Relaxed crystal structures

HgB2O4 (P21/c), relaxed in r2SCAN+rVV10:
{"group": "P2_1/c", "cell": {"a": 3.383, "b": 4.272, "c": 11.571, "beta": 88.22}, "sites": [["Hg", "2a", 0, 0, 0], ["B", "4e", 0.6071, 0.2385, 0.2013], ["O", "4e", 0.8165, 0.3449, 0.1081], ["O", "4e", 0.4798, 0.423, 0.2923]]}

HgSi2O4 (P6/mmm), relaxed in r2SCAN+rVV10:
{"group": "P6/mmm", "cell": {"a": 5.309, "c": 8.763}, "sites": [["Hg", "1a", 0, 0, 0], ["Hg", "1b", 0, 0, 0.5], ["Si", "4h", "1/3", "2/3", 0.1844], ["O", "2c", "1/3", "2/3", 0], ["O", "6i", 0.5, 0, 0.2446]]}

HgB2O3F2 (P31m), relaxed in r2SCAN+rVV10:
{"group": "P31m", "cell": {"a": 4.425, "c": 4.419}, "sites": [["Hg", "1a", 0, 0, 0], ["B", "2b", "1/3", "2/3", 0.4566], ["O", "3c", 0.3809, 0, 0.3616], ["F", "2b", "1/3", "2/3", 0.7913]]}

HgB2O3F2 (Cm), relaxed in r2SCAN+rVV10:
{"group": "Cm", "cell": {"a": 4.488, "b": 7.837, "c": 4.739, "beta": 100.97}, "sites": [["Hg", "2a", 0, 0, 0], ["B", "4b", 0.0597, 0.3323, 0.4022], ["O", "2a", 0.4394, 0, 0.2945], ["O", "4b", 0.3439, 0.3012, 0.3118], ["F", "4b", 0.1155, 0.3379, 0.7174]]}

HgB2O3F (P-3), relaxed in r2SCAN+rVV10:
{"group": "P-3", "cell": {"a": 4.458, "c": 10.098}, "sites": [["Hg", "2c", 0, 0, 0.1259], ["B", "2d", "1/3", "2/3", 0.298], ["B", "2d", "1/3", "2/3", 0.6644], ["O", "6g", 0.0024, 0.3909, 0.2848], ["F", "2d", "1/3", "2/3", 0.5283]]}

HgB2O3F (R-3), relaxed in r2SCAN+rVV10:
{"group": "R-3", "cell": {"a": 4.465, "c": 30.445}, "sites": [["Hg", "6c", 0, 0, 0.0418], ["B", "6c", 0, 0, 0.4306], ["B", "6c", 0, 0, 0.7783], ["O", "18f", 0.0028, 0.3923, 0.0941], ["F", "6c", 0, 0, 0.8228]]}

HgB2O3F2 (Cmc21), relaxed in r2SCAN+rVV10:
{"group": "Cmc2_1", "cell": {"a": 7.84, "b": 4.482, "c": 9.304}, "sites": [["Hg", "4a", 0, 0.9256, 0], ["B", "8b", 0.3321, 0.9068, 0.2013], ["O", "4a", 0, 0.3047, 0.1496], ["O", "8b", 0.3007, 0.2081, 0.155], ["F", "8b", 0.3371, 0.904, 0.359]]}

HgB2O3F2 (C2), relaxed in r2SCAN+rVV10:
{"group": "C2", "cell": {"a": 7.517, "b": 4.406, "c": 4.583, "beta": 99.39}, "sites": [["Hg", "2a", 0, 0, 0], ["B", "4c", 0.1639, 0.4542, 0.4272], ["O", "2b", 0, 0.5597, 0.5], ["O", "4c", 0.1797, 0.1213, 0.4171], ["F", "4c", 0.1704, 0.5408, 0.1123]]}

HgB2O3F2 (C2), relaxed in r2SCAN+rVV10:
{"group": "C2", "cell": {"a": 7.934, "b": 4.126, "c": 5.784, "beta": 116.32}, "sites": [["Hg", "2a", 0, 0, 0], ["B", "4c", 0.3229, 0.3107, 0.4294], ["O", "2b", 0, 0.672, 0.5], ["O", "4c", 0.1782, 0.0534, 0.3839], ["F", "4c", 0.2488, 0.4766, 0.1819]]}
